Relaxed crystal structures

Co5AlTe2 (I4/mmm), relaxed in r2SCAN:
{"group": "I4/mmm", "cell": {"a": 3.906, "c": 18.402}, "sites": [["Al", "2a", 0, 0, 0], ["Co", "2b", 0, 0, 0.5], ["Co", "8g", 0, 0.5, 0.0766], ["Te", "4e", 0, 0, 0.3342]]}

Fe3Rh2Al (P4/mmm), relaxed in r2SCAN:
{"group": "P4/mmm", "cell": {"a": 2.934, "c": 8.9}, "sites": [["Al", "1a", 0, 0, 0], ["Rh", "2h", 0.5, 0.5, 0.1691], ["Fe", "2g", 0, 0, 0.3424], ["Fe", "1d", 0.5, 0.5, 0.5]]}

Co3Rh3Al2 (P4/mmm), relaxed in r2SCAN:
{"group": "P4/mmm", "cell": {"a": 2.943, "c": 11.583}, "sites": [["Rh", "1c", 0.5, 0.5, 0], ["Al", "2g", 0, 0, 0.1319], ["Rh", "2h", 0.5, 0.5, 0.2581], ["Co", "2g", 0, 0, 0.394], ["Co", "1d", 0.5, 0.5, 0.5]]}

Co3Ir3Al2 (P4/mmm), relaxed in r2SCAN:
{"group": "P4/mmm", "cell": {"a": 2.96, "c": 11.572}, "sites": [["Ir", "1c", 0.5, 0.5, 0], ["Al", "2g", 0, 0, 0.1327], ["Ir", "2h", 0.5, 0.5, 0.2606], ["Co", "2g", 0, 0, 0.396], ["Co", "1d", 0.5, 0.5, 0.5]]}

CaMnPt6Al2 (I4/mmm), relaxed in r2SCAN:
{"group": "I4/mmm", "cell": {"a": 4.077, "c": 19.954}, "sites": [["Ca", "2a", 0, 0, 0], ["Mn", "2b", 0, 0, 0.5], ["Pt", "8g", 0, 0.5, 0.1015], ["Pt", "4d", 0, 0.5, 0.25], ["Al", "4e", 0, 0, 0.3233]]}

Co5Ru3Al2 (P4/mmm), relaxed in r2SCAN:
{"group": "P4/mmm", "cell": {"a": 2.931, "c": 14.263}, "sites": [["Ru", "1c", 0.5, 0.5, 0], ["Al", "2g", 0, 0, 0.1039], ["Ru", "2h", 0.5, 0.5, 0.2142], ["Co", "2g", 0, 0, 0.3184], ["Co", "2h", 0.5, 0.5, 0.4111], ["Co", "1b", 0, 0, 0.5]]}

HfPt5Al2 (I4/mmm), relaxed in r2SCAN:
{"group": "I4/mmm", "cell": {"a": 4, "c": 15.166}, "sites": [["Hf", "2a", 0, 0, 0], ["Pt", "2b", 0, 0, 0.5], ["Pt", "8g", 0, 0.5, 0.136], ["Al", "4e", 0, 0, 0.2534]]}
